Relaxed crystal structures

CsKNa2Li12Si4O16 (I4/m), relaxed in r2SCAN:
{"group": "I4/m", "cell": {"a": 10.996, "c": 6.363}, "sites": [["Cs", "2a", 0, 0, 0], ["K", "2b", 0, 0, 0.5], ["Na", "4d", 0, 0.5, 0.25], ["Li", "8h", 0.0746, 0.289, 0], ["Li", "16i", 0.1137, 0.7571, 0.2586], ["Si", "8h", 0.2142, 0.5789, 0], ["O", "8h", 0.0979, 0.6716, 0], ["O", "8h", 0.1626, 0.4383, 0], ["O", "16i", 0.0957, 0.2058, 0.2846]]}

CsNa3Li12Ge4O16 (I4/m), relaxed in r2SCAN:
{"group": "I4/m", "cell": {"a": 11.136, "c": 6.476}, "sites": [["Cs", "2a", 0, 0, 0], ["Na", "2b", 0, 0, 0.5], ["Na", "4d", 0, 0.5, 0.25], ["Li", "8h", 0.0788, 0.2838, 0], ["Li", "16i", 0.101, 0.7664, 0.2549], ["Ge", "8h", 0.2183, 0.5814, 0], ["O", "8h", 0.0962, 0.6805, 0], ["O", "8h", 0.1613, 0.4323, 0], ["O", "16i", 0.0893, 0.1937, 0.275]]}

CsBa3Mg7Al9N16 (P1), relaxed in r2SCAN:
{"group": "P1", "cell": {"a": 8.295, "b": 8.225, "c": 6.8, "alpha": 89.92, "beta": 90.04, "gamma": 89.82}, "sites": [["Cs", "1a", -0.0018, 0.0002, -0.0045], ["Ba", "1a", -0.0055, -0.0021, 0.4997], ["Ba", "1a", 0.5039, 0.5041, 0.2494], ["Ba", "1a", 0.5018, 0.5008, 0.7509], ["Al", "1a", 0.2071, 0.3636, -0.0003], ["Al", "1a", 0.6436, 0.2051, 0.0043], ["Al", "1a", 0.7937, 0.6422, 0.0004], ["Al", "1a", 0.3611, 0.7997, -0.0016], ["Al", "1a", 0.2088, 0.3663, 0.5005], ["Al", "1a", 0.6404, 0.2072, 0.4977], ["Al", "1a", 0.7917, 0.639, 0.5], ["Al", "1a", 0.3635, 0.7983, 0.5006], ["Al", "1a", 0.3311, 0.1362, 0.2513], ["Mg", "1a", 0.877, 0.3403, 0.2506], ["Mg", "1a", 0.655, 0.8778, 0.25], ["Mg", "1a", 0.1215, 0.6593, 0.2492], ["Mg", "1a", 0.3446, 0.1244, 0.7503], ["Mg", "1a", 0.8765, 0.3479, 0.7506], ["Mg", "1a", 0.6558, 0.876, 0.75], ["Mg", "1a", 0.1262, 0.6591, 0.7496], ["N", "1a", 0.4101, 0.2326, 0.0167], ["N", "1a", 0.7572, 0.4136, 0.0014], ["N", "1a", 0.5855, 0.7574, 0], ["N", "1a", 0.2443, 0.5911, 0.0044], ["N", "1a", 0.4095, 0.2347, 0.4847], ["N", "1a", 0.7556, 0.4124, 0.4995], ["N", "1a", 0.5865, 0.7557, 0.5], ["N", "1a", 0.2455, 0.5924, 0.4948], ["N", "1a", 0.1289, 0.2819, 0.2536], ["N", "1a", 0.7164, 0.1206, 0.2547], ["N", "1a", 0.8795, 0.7103, 0.2536], ["N", "1a", 0.3005, 0.9053, 0.2533], ["N", "1a", 0.1258, 0.2989, 0.7476], ["N", "1a", 0.702, 0.123, 0.7482], ["N", "1a", 0.8795, 0.7085, 0.7466], ["N", "1a", 0.2915, 0.8813, 0.7465]]}

CsBaSr2Mg7Al9N16 (P1), relaxed in r2SCAN:
{"group": "P1", "cell": {"a": 8.262, "b": 8.199, "c": 6.701, "alpha": 89.91, "beta": 90.05, "gamma": 89.7}, "sites": [["Cs", "1a", -0.0021, -0.0003, -0.004], ["Ba", "1a", -0.0064, -0.0022, 0.4996], ["Sr", "1a", 0.5035, 0.5043, 0.2496], ["Sr", "1a", 0.5034, 0.5046, 0.7506], ["Al", "1a", 0.2091, 0.3654, -0.0012], ["Al", "1a", 0.641, 0.2068, 0.0041], ["Al", "1a", 0.7915, 0.6399, 0.001], ["Al", "1a", 0.3628, 0.7982, -0.0013], ["Al", "1a", 0.2105, 0.368, 0.5012], ["Al", "1a", 0.6379, 0.2087, 0.4979], ["Al", "1a", 0.7897, 0.637, 0.4995], ["Al", "1a", 0.3652, 0.797, 0.5], ["Al", "1a", 0.3321, 0.1401, 0.2512], ["Mg", "1a", 0.8731, 0.3423, 0.2506], ["Mg", "1a", 0.6512, 0.8759, 0.2499], ["Mg", "1a", 0.1241, 0.6538, 0.2491], ["Mg", "1a", 0.3466, 0.1265, 0.7502], ["Mg", "1a", 0.8726, 0.3507, 0.7506], ["Mg", "1a", 0.6542, 0.8729, 0.7501], ["Mg", "1a", 0.1292, 0.657, 0.7495], ["N", "1a", 0.4109, 0.2407, 0.0162], ["N", "1a", 0.7465, 0.4149, 0.0015], ["N", "1a", 0.5844, 0.7492, 0.0004], ["N", "1a", 0.2537, 0.5896, 0.0043], ["N", "1a", 0.4102, 0.2427, 0.485], ["N", "1a", 0.7452, 0.4138, 0.4995], ["N", "1a", 0.5853, 0.7479, 0.4996], ["N", "1a", 0.2547, 0.5909, 0.4947], ["N", "1a", 0.126, 0.2846, 0.2534], ["N", "1a", 0.715, 0.118, 0.2548], ["N", "1a", 0.883, 0.7068, 0.2535], ["N", "1a", 0.3046, 0.909, 0.2528], ["N", "1a", 0.1217, 0.301, 0.7475], ["N", "1a", 0.7001, 0.1195, 0.7482], ["N", "1a", 0.8821, 0.7051, 0.7468], ["N", "1a", 0.2926, 0.8839, 0.7464]]}

CsBaSrLaMg8Al8N16 (I-4), relaxed in r2SCAN:
{"group": "I-4", "cell": {"a": 11.702, "c": 6.701}, "sites": [["Cs", "2a", 0, 0, 0], ["Ba", "2b", 0, 0, 0.5], ["La", "2c", 0, 0.5, 0.25], ["Sr", "2d", 0, 0.5, 0.75], ["Al", "8g", 0.2838, 0.0772, -0.0003], ["Al", "8g", 0.2861, 0.0774, 0.5001], ["Mg", "8g", 0.2386, 0.8909, 0.2501], ["Mg", "8g", 0.2354, 0.891, 0.7501], ["N", "8g", 0.3353, 0.9212, 0.9967], ["N", "8g", 0.3365, 0.9199, 0.5035], ["N", "8g", 0.2072, 0.0886, 0.2533], ["N", "8g", 0.2055, 0.0891, 0.7463]]}

CsLi4BaSrLaAl12N16 (I-4), relaxed in r2SCAN:
{"group": "I-4", "cell": {"a": 11.506, "c": 6.545}, "sites": [["Cs", "2a", 0, 0, 0], ["Ba", "2b", 0, 0, 0.5], ["La", "2c", 0, 0.5, 0.25], ["Sr", "2d", 0, 0.5, 0.75], ["Al", "8g", 0.2791, 0.0819, 0.0059], ["Al", "8g", 0.2822, 0.0825, 0.4929], ["Li", "8g", 0.2424, 0.864, 0.2503], ["Al", "8g", 0.24, 0.9073, 0.749], ["N", "8g", 0.3302, 0.9211, 0.9907], ["N", "8g", 0.332, 0.9198, 0.5085], ["N", "8g", 0.2016, 0.12, 0.2525], ["N", "8g", 0.2029, 0.0746, 0.7452]]}

CsBaSrLaMg4Be4Al8N16 (I-4), relaxed in r2SCAN:
{"group": "I-4", "cell": {"a": 11.399, "c": 6.483}, "sites": [["Cs", "2a", 0, 0, 0], ["Ba", "2b", 0, 0, 0.5], ["La", "2c", 0, 0.5, 0.25], ["Sr", "2d", 0, 0.5, 0.75], ["Al", "8g", 0.2767, 0.0782, 0.9984], ["Al", "8g", 0.2801, 0.0788, 0.4995], ["Mg", "8g", 0.2467, 0.8544, 0.2507], ["Be", "8g", 0.2398, 0.9071, 0.7487], ["N", "8g", 0.3273, 0.9191, 0.9846], ["N", "8g", 0.3292, 0.9181, 0.5149], ["N", "8g", 0.2052, 0.1281, 0.2518], ["N", "8g", 0.1963, 0.0759, 0.7447]]}

NaSr2LaMg4Be4Al8N16 (I-4), no spin, relaxed in r2SCAN:
{"group": "I-4", "cell": {"a": 11.163, "c": 6.454}, "sites": [["Na", "2a", 0, 0, 0], ["Sr", "2b", 0, 0, 0.5], ["La", "2c", 0, 0.5, 0.25], ["Sr", "2d", 0, 0.5, 0.75], ["Al", "8g", 0.2708, 0.0743, 0.9984], ["Al", "8g", 0.2751, 0.075, 0.5031], ["Mg", "8g", 0.2455, 0.8562, 0.2497], ["Be", "8g", 0.2318, 0.9073, 0.7505], ["N", "8g", 0.3269, 0.9138, 0.9812], ["N", "8g", 0.3285, 0.913, 0.5178], ["N", "8g", 0.2005, 0.1178, 0.2528], ["N", "8g", 0.184, 0.0687, 0.7482]]}

CsSrCaLaMg8Al8N16 (I-4), relaxed in r2SCAN:
{"group": "I-4", "cell": {"a": 11.652, "c": 6.637}, "sites": [["Cs", "2a", 0, 0, 0], ["Sr", "2b", 0, 0, 0.5], ["La", "2c", 0, 0.5, 0.25], ["Ca", "2d", 0, 0.5, 0.75], ["Al", "8g", 0.2832, 0.0764, 0.0025], ["Al", "8g", 0.2859, 0.0772, 0.4977], ["Mg", "8g", 0.2362, 0.892, 0.2511], ["Mg", "8g", 0.2352, 0.893, 0.7489], ["N", "8g", 0.336, 0.9211, 1.0001], ["N", "8g", 0.3388, 0.92, 0.4999], ["N", "8g", 0.2025, 0.0868, 0.2549], ["N", "8g", 0.2049, 0.0873, 0.7453]]}

CsKSr2Mg8Al6Si2N16 (P2/m), relaxed in r2SCAN:
{"group": "P2/m", "cell": {"a": 8.229, "b": 6.632, "c": 8.266, "beta": 90.19}, "sites": [["Cs", "1a", 0, 0, 0], ["K", "1b", 0, 0.5, 0], ["Sr", "2l", 0.5, 0.2554, 0.5], ["Si", "2m", 0.2161, 0, 0.3661], ["Al", "2m", 0.6322, 0, 0.2136], ["Al", "2n", 0.2115, 0.5, 0.3672], ["Al", "2n", 0.6352, 0.5, 0.2099], ["Mg", "4o", 0.3469, 0.2507, 0.124], ["Mg", "4o", 0.8729, 0.2477, 0.3467], ["N", "2m", 0.4052, 0, 0.261], ["N", "2m", 0.743, 0, 0.4242], ["N", "2n", 0.4102, 0.5, 0.2542], ["N", "2n", 0.7484, 0.5, 0.4119], ["N", "4o", 0.1226, 0.2345, 0.3105], ["N", "4o", 0.6962, 0.2475, 0.1215]]}

CsKLa2Mg8Al8N16 (I4/m), no spin, relaxed in r2SCAN:
{"group": "I4/m", "cell": {"a": 11.698, "c": 6.702}, "sites": [["Cs", "2a", 0, 0, 0], ["K", "2b", 0, 0, 0.5], ["La", "4d", 0, 0.5, 0.25], ["Mg", "16i", 0.1054, 0.2347, 0.2511], ["Al", "8h", 0.0806, 0.7157, 0], ["Al", "8h", 0.2155, 0.4188, 0], ["N", "8h", 0.0761, 0.3363, 0], ["N", "8h", 0.1623, 0.576, 0], ["N", "16i", 0.0926, 0.7899, 0.2512]]}

CsSr2LaMg8Al8N16 (I4/m), relaxed in r2SCAN:
{"group": "I4/m", "cell": {"a": 11.624, "c": 6.67}, "sites": [["Cs", "2a", 0, 0, 0], ["La", "2b", 0, 0, 0.5], ["Sr", "4d", 0, 0.5, 0.25], ["Al", "8h", 0.2813, 0.0723, 0], ["Al", "8h", 0.2861, 0.0734, 0.5], ["Mg", "16i", 0.2346, 0.89, 0.2518], ["N", "8h", 0.3317, 0.9157, 0], ["N", "8h", 0.3362, 0.9136, 0.5], ["N", "16i", 0.1988, 0.0804, 0.2589]]}

CsBaSr2Mg7Al9N16 (P1), relaxed in r2SCAN:
{"group": "P1", "cell": {"a": 8.929, "b": 8.871, "c": 6.696, "alpha": 67.77, "beta": 67.9, "gamma": 81.33}, "sites": [["Cs", "1a", -0.0011, -0.0026, 0.0051], ["Ba", "1a", 0.993, -0.0078, 0.5119], ["Sr", "1a", 0.5035, 0.5079, 0.7448], ["Sr", "1a", 0.5032, 0.5023, 0.2477], ["Al", "1a", 0.21, 0.366, 0.7137], ["Al", "1a", 0.212, 0.368, 0.2111], ["Al", "1a", 0.6412, 0.2066, 0.0737], ["Al", "1a", 0.6383, 0.2095, 0.5793], ["Al", "1a", 0.7906, 0.6396, 0.2825], ["Al", "1a", 0.788, 0.6362, 0.7903], ["Al", "1a", 0.3615, 0.7984, 0.9219], ["Al", "1a", 0.3641, 0.7967, 0.4182], ["Al", "1a", 0.3344, 0.1416, 0.0142], ["Mg", "1a", 0.3501, 0.126, 0.513], ["Mg", "1a", 0.8743, 0.3472, 0.1397], ["Mg", "1a", 0.8697, 0.3431, 0.644], ["Mg", "1a", 0.6546, 0.8713, 0.487], ["Mg", "1a", 0.6423, 0.8787, 0.9898], ["Mg", "1a", 0.1143, 0.6246, 0.3814], ["Mg", "1a", 0.1314, 0.664, 0.8538], ["N", "1a", 0.4097, 0.2432, 0.6899], ["N", "1a", 0.4125, 0.2433, 0.1583], ["N", "1a", 0.7451, 0.4123, 0.9226], ["N", "1a", 0.7456, 0.4152, 0.419], ["N", "1a", 0.5851, 0.7476, 0.3329], ["N", "1a", 0.5827, 0.7478, 0.8362], ["N", "1a", 0.2541, 0.5917, 0.0803], ["N", "1a", 0.254, 0.5898, 0.5766], ["N", "1a", 0.1268, 0.285, 0.0494], ["N", "1a", 0.6986, 0.118, 0.3454], ["N", "1a", 0.8795, 0.7061, 0.4613], ["N", "1a", 0.3145, 0.9133, 0.1397], ["N", "1a", 0.1199, 0.3104, 0.534], ["N", "1a", 0.7155, 0.1181, 0.8293], ["N", "1a", 0.8848, 0.7025, 0.9525], ["N", "1a", 0.2908, 0.8852, 0.6586]]}

CsSr3Mg7Al9N16 (P1), relaxed in r2SCAN:
{"group": "P1", "cell": {"a": 8.233, "b": 8.175, "c": 6.68, "alpha": 89.85, "beta": 90.06, "gamma": 89.83}, "sites": [["Cs", "1a", -0.002, 0.0002, -0.0085], ["Sr", "1a", -0.0102, -0.0033, 0.4935], ["Sr", "1a", 0.5031, 0.5042, 0.2498], ["Sr", "1a", 0.5031, 0.5042, 0.7501], ["Al", "1a", 0.208, 0.3638, -0.0006], ["Al", "1a", 0.6424, 0.2062, 0.0048], ["Al", "1a", 0.7923, 0.6419, 0.0007], ["Al", "1a", 0.3614, 0.7981, -0.0021], ["Al", "1a", 0.2095, 0.3663, 0.5009], ["Al", "1a", 0.6391, 0.2083, 0.4981], ["Al", "1a", 0.7901, 0.6388, 0.4995], ["Al", "1a", 0.3636, 0.7969, 0.5], ["Al", "1a", 0.3291, 0.1379, 0.2524], ["Mg", "1a", 0.8743, 0.3403, 0.2517], ["Mg", "1a", 0.6551, 0.8757, 0.2503], ["Mg", "1a", 0.1249, 0.6606, 0.2497], ["Mg", "1a", 0.342, 0.126, 0.7493], ["Mg", "1a", 0.8726, 0.3466, 0.7497], ["Mg", "1a", 0.6563, 0.874, 0.7488], ["Mg", "1a", 0.1281, 0.6593, 0.748], ["N", "1a", 0.4113, 0.2382, 0.0167], ["N", "1a", 0.7483, 0.416, 0.0019], ["N", "1a", 0.5836, 0.7508, 0.0002], ["N", "1a", 0.2519, 0.5884, 0.0041], ["N", "1a", 0.4109, 0.2411, 0.4849], ["N", "1a", 0.7457, 0.4154, 0.4991], ["N", "1a", 0.5841, 0.7487, 0.4993], ["N", "1a", 0.254, 0.5891, 0.4944], ["N", "1a", 0.1251, 0.2795, 0.2549], ["N", "1a", 0.7197, 0.1174, 0.2567], ["N", "1a", 0.8832, 0.7134, 0.2547], ["N", "1a", 0.2977, 0.9067, 0.2536], ["N", "1a", 0.1214, 0.2971, 0.747], ["N", "1a", 0.7051, 0.1202, 0.7477], ["N", "1a", 0.882, 0.7106, 0.7453], ["N", "1a", 0.2889, 0.8834, 0.7452]]}
